Relaxed structures: Pm-3m Pd3Sn(100) on Fm-3m KF(100)

4 cells of Pd3Sn(100) on 5 of KF(100), with [001] along [01-3]; the film is strained by +4.5% and +4.5% in the plane and −5.2% along its normal. The learned potential PET-MAD placed the film on the substrate, for up to three pairs of terminations. DFT then relaxed up to 6 Å on each side of the interface, with the rest of the substrate held and the rest of the film rigid, and the same atoms of each slab alone.

The interface (35 F, 35 K, 36 Pd and 12 Sn atoms), relaxed in r2SCAN+rVV10:
118
Lattice="3.7311 7.4622 0 -7.4622 3.7311 0 0 0 40.96" pbc="T T F"
K 0 0 6.587
F -1.866 1.864 6.609
K -3.731 3.731 6.587
K 0 3.731 6.587
F -5.597 5.595 6.609
F -1.866 5.595 6.609
F 1.865 5.595 6.609
K -3.731 7.462 6.587
K 0 7.462 6.587
F -1.866 9.326 6.609
F 0.004 0.005 9.22
K -1.857 1.873 9.233
F -3.728 3.736 9.22
F 0.004 3.737 9.22
K -5.588 5.604 9.233
K -1.857 5.604 9.233
K 1.875 5.604 9.233
F -3.728 7.468 9.22
F 0.004 7.468 9.22
K -1.857 9.335 9.233
K 0 0 11.877
F -1.866 1.866 11.877
K -3.731 3.731 11.877
K 0 3.731 11.877
F -5.597 5.597 11.877
F -1.866 5.597 11.877
F 1.866 5.597 11.877
K -3.731 7.462 11.877
K 0 7.462 11.877
F -1.866 9.328 11.877
F 0 0 14.515
K -1.866 1.866 14.515
F -3.731 3.731 14.515
F 0 3.731 14.515
K -5.597 5.597 14.515
K -1.866 5.597 14.515
K 1.866 5.597 14.515
F -3.731 7.462 14.515
F 0 7.462 14.515
K -1.866 9.328 14.515
K 0 0 17.153
F -1.866 1.866 17.153
K -3.731 3.731 17.153
K 0 3.731 17.153
F -5.597 5.597 17.153
F -1.866 5.597 17.153
F 1.866 5.597 17.153
K -3.731 7.462 17.153
K 0 7.462 17.153
F -1.866 9.328 17.153
K 1.858 5.601 19.717
K -1.866 1.869 19.812
F -7.456 3.739 19.794
F -3.738 3.736 19.812
F -0.018 3.731 19.794
K -5.609 5.601 19.812
K -1.871 5.606 19.814
F -3.734 7.454 19.794
F -0.011 7.478 19.794
K -1.872 9.326 19.811
F 1.853 5.604 22.241
K -3.743 3.739 22.413
K -0.005 3.803 22.4
K -3.808 7.479 22.398
K 0.055 7.465 22.399
K -3.749 11.133 22.398
F -1.839 1.953 22.513
F -5.647 5.524 22.524
F -1.959 5.645 22.521
F -1.798 9.298 22.519
Pd -1.828 2.728 25.009
Pd -5.683 4.795 24.999
Pd -2.723 5.684 25.003
Pd -1.059 9.291 25.004
Pd 0.966 3.789 25.336
Pd 0 6.498 25.333
Pd 2.711 7.466 25.327
Pd -3.785 8.484 25.329
Sn -3.76 3.759 26.653
Sn -0.023 1.892 26.898
Sn -1.894 7.491 26.898
Pd -1.093 4.589 26.975
Sn 1.842 5.63 27.019
Pd -4.582 6.426 26.972
Pd 0.801 8.555 26.973
Pd -2.694 10.398 26.97
Pd 0.919 3.748 28.794
Pd -0.039 6.547 28.796
Pd 2.76 7.507 28.797
Pd -3.744 8.437 28.795
Pd -1.898 2.811 28.874
Pd -5.614 4.709 28.874
Pd -2.809 5.621 28.876
Pd -0.976 9.366 28.873
Sn -0.024 1.896 30.663
Sn -3.756 3.761 30.663
Pd -0.961 4.694 30.704
Sn 1.841 5.627 30.663
Pd -4.692 6.559 30.704
Sn -1.89 7.492 30.663
Pd 0.905 8.425 30.704
Pd -2.826 10.291 30.704
Pd -1.891 2.831 32.578
Pd 0.909 3.767 32.58
Pd -5.622 4.697 32.578
Pd -2.822 5.632 32.58
Pd -0.025 6.562 32.578
Pd 2.775 7.498 32.58
Pd -3.756 8.428 32.578
Pd -0.956 9.364 32.58
Sn -0.025 1.9 34.396
Sn -3.756 3.766 34.396
Pd -0.956 4.697 34.401
Sn 1.84 5.632 34.396
Pd -4.688 6.563 34.401
Sn -1.891 7.497 34.396
Pd 0.909 8.428 34.401
Pd -2.822 10.294 34.401

The strained slab of Pm-3m Pd3Sn(100) alone (36 Pd and 12 Sn atoms), relaxed in r2SCAN+rVV10:
48
Lattice="3.7311 7.4622 0 -7.4622 3.7311 0 0 0 22.4" pbc="T T F"
Pd -1.895 2.831 6.6
Pd 0.902 3.764 6.6
Pd -5.626 4.696 6.6
Pd -2.829 5.629 6.6
Pd -0.03 6.562 6.6
Pd 2.768 7.495 6.6
Pd -3.761 8.427 6.6
Pd -0.963 9.36 6.6
Sn -0.03 1.898 8.292
Sn -3.761 3.763 8.292
Sn 1.836 5.629 8.292
Sn -1.895 7.494 8.292
Pd -0.963 4.697 8.395
Pd -4.694 6.562 8.395
Pd 0.902 8.428 8.395
Pd -2.829 10.293 8.395
Pd -1.895 2.83 10.24
Pd 0.902 3.764 10.24
Pd -5.626 4.696 10.24
Pd -2.829 5.63 10.24
Pd -0.03 6.561 10.24
Pd 2.768 7.495 10.24
Pd -3.761 8.427 10.24
Pd -0.964 9.361 10.24
Sn -0.029 1.898 12.063
Sn -3.76 3.763 12.063
Pd -0.965 4.696 12.104
Sn 1.837 5.629 12.063
Pd -4.696 6.561 12.104
Sn -1.894 7.494 12.063
Pd 0.901 8.427 12.104
Pd -2.83 10.292 12.104
Pd -1.895 2.833 13.978
Pd 0.905 3.769 13.98
Pd -5.626 4.698 13.978
Pd -2.826 5.634 13.98
Pd -0.03 6.564 13.978
Pd 2.771 7.5 13.98
Pd -3.761 8.429 13.978
Pd -0.96 9.365 13.98
Sn -0.03 1.902 15.797
Sn -3.761 3.768 15.797
Pd -0.961 4.699 15.802
Sn 1.836 5.633 15.797
Pd -4.692 6.565 15.802
Sn -1.895 7.499 15.797
Pd 0.905 8.43 15.802
Pd -2.826 10.296 15.802

The interface (35 F, 35 K, 36 Pd and 12 Sn atoms), relaxed in r2SCAN+rVV10:
118
Lattice="3.7311 7.4622 0 -7.4622 3.7311 0 0 0 43.2" pbc="T T F"
K 0 0 7.442
K -3.731 3.731 7.442
K 0 3.731 7.442
K -3.731 7.462 7.442
K 0 7.462 7.442
F -1.866 1.864 7.464
F -5.597 5.595 7.464
F -1.866 5.595 7.464
F 1.865 5.595 7.464
F -1.866 9.326 7.464
F 0.004 0.005 10.075
K -1.857 1.873 10.088
F -3.728 3.736 10.075
F 0.004 3.737 10.075
K -5.588 5.604 10.088
K -1.857 5.604 10.088
K 1.875 5.604 10.088
F -3.728 7.468 10.075
F 0.004 7.468 10.075
K -1.857 9.335 10.088
K 0 0 12.732
F -1.866 1.866 12.732
K -3.731 3.731 12.732
K 0 3.731 12.732
F -5.597 5.597 12.732
F -1.866 5.597 12.732
F 1.866 5.597 12.732
K -3.731 7.462 12.732
K 0 7.462 12.732
F -1.866 9.328 12.732
F 0 0 15.37
K -1.866 1.866 15.37
F -3.731 3.731 15.37
F 0 3.731 15.37
K -5.597 5.597 15.37
K -1.866 5.597 15.37
K 1.866 5.597 15.37
F -3.731 7.462 15.37
F 0 7.462 15.37
K -1.866 9.328 15.37
K 0 0 18.008
F -1.866 1.866 18.008
K -3.731 3.731 18.008
K 0 3.731 18.008
F -5.597 5.597 18.008
F -1.866 5.597 18.008
F 1.866 5.597 18.008
K -3.731 7.462 18.008
K 0 7.462 18.008
F -1.866 9.328 18.008
F 0.003 7.465 20.613
F 0.004 0.008 20.662
K -1.859 1.874 20.654
F -3.733 3.734 20.663
F 0.008 3.732 20.66
K -5.593 5.599 20.686
K -1.866 5.593 20.651
K 1.874 5.596 20.651
F -3.729 7.46 20.662
K -1.869 9.334 20.654
K 0.007 7.465 23.197
F -1.843 1.855 23.269
K -3.716 3.732 23.316
K -0.004 3.74 23.309
F -1.876 5.615 23.261
F 1.859 5.586 23.26
K -3.721 7.476 23.313
F -1.843 9.349 23.269
K -3.729 11.188 23.312
F -5.59 5.601 23.352
Pd -0.907 0.983 26.488
Pd -4.747 2.769 26.484
Pd 0.872 4.623 26.496
Sn -5.642 5.599 26.489
Pd -2.787 6.56 26.493
Sn -1.866 3.734 26.573
Sn -0.056 7.465 26.621
Sn -3.74 9.327 26.573
Pd -2.827 1.878 28.332
Pd -3.773 4.665 28.285
Pd 1.848 6.536 28.309
Pd -4.692 7.45 28.317
Pd -0.016 2.8 28.387
Pd -6.557 3.744 28.356
Pd -0.959 5.59 28.381
Pd -1.903 8.398 28.406
Pd -0.975 0.924 30.176
Pd -4.675 2.827 30.175
Pd 0.935 4.678 30.176
Pd -2.854 6.507 30.175
Sn -1.905 3.731 30.274
Sn -5.614 5.596 30.272
Sn -0.017 7.464 30.283
Sn -3.771 9.331 30.274
Pd -2.826 1.865 32.078
Pd -0.028 2.803 32.076
Pd -6.557 3.731 32.078
Pd -3.759 4.668 32.076
Pd -0.96 5.596 32.078
Pd 1.838 6.534 32.076
Pd -4.691 7.462 32.078
Pd -1.893 8.399 32.076
Pd -0.958 0.939 33.906
Pd -4.69 2.804 33.906
Pd 0.907 4.67 33.906
Pd -2.824 6.535 33.906
Sn -1.895 3.732 34.003
Sn -5.627 5.598 34.003
Sn -0.03 7.463 34.003
Sn -3.761 9.329 34.003
Pd -2.827 1.867 35.698
Pd -0.026 2.807 35.697
Pd -6.558 3.733 35.698
Pd -3.757 4.672 35.697
Pd -0.961 5.598 35.698
Pd 1.84 6.538 35.697
Pd -4.693 7.464 35.698
Pd -1.891 8.403 35.697

The strained slab of Pm-3m Pd3Sn(100) alone (36 Pd and 12 Sn atoms), relaxed in r2SCAN+rVV10:
48
Lattice="3.7311 7.4622 0 -7.4622 3.7311 0 0 0 22.4" pbc="T T F"
Pd -1.054 0.962 6.611
Pd -4.6 2.746 6.611
Pd 1.004 4.637 6.611
Pd -2.904 6.579 6.611
Sn -1.912 3.693 6.656
Sn -5.598 5.639 6.655
Sn -0.008 7.49 6.66
Sn -3.77 9.301 6.66
Pd -0.024 2.799 8.437
Pd -6.549 3.738 8.357
Pd -3.756 4.665 8.446
Pd -0.958 5.592 8.361
Pd -2.821 1.864 8.547
Pd 1.842 6.53 8.466
Pd -4.686 7.464 8.544
Pd -1.89 8.396 8.456
Pd -0.907 0.918 10.278
Pd -4.73 2.824 10.278
Pd 0.864 4.678 10.279
Pd -2.779 6.505 10.279
Sn -1.881 3.747 10.381
Sn -5.63 5.58 10.381
Sn -0.035 7.443 10.383
Sn -3.745 9.346 10.383
Pd -2.822 1.862 12.182
Pd -0.024 2.8 12.181
Pd -6.553 3.728 12.182
Pd -3.755 4.665 12.181
Pd -0.956 5.593 12.182
Pd 1.842 6.531 12.181
Pd -4.688 7.459 12.182
Pd -1.889 8.397 12.181
Pd -0.955 0.936 14.011
Pd -4.686 2.802 14.011
Pd 0.911 4.667 14.011
Pd -2.82 6.533 14.011
Sn -1.892 3.729 14.108
Sn -5.623 5.595 14.108
Sn -0.026 7.461 14.108
Sn -3.757 9.326 14.108
Pd -2.823 1.865 15.803
Pd -0.022 2.804 15.802
Pd -6.554 3.73 15.803
Pd -3.753 4.67 15.802
Pd -0.957 5.596 15.803
Pd 1.844 6.535 15.802
Pd -4.689 7.461 15.803
Pd -1.888 8.401 15.802
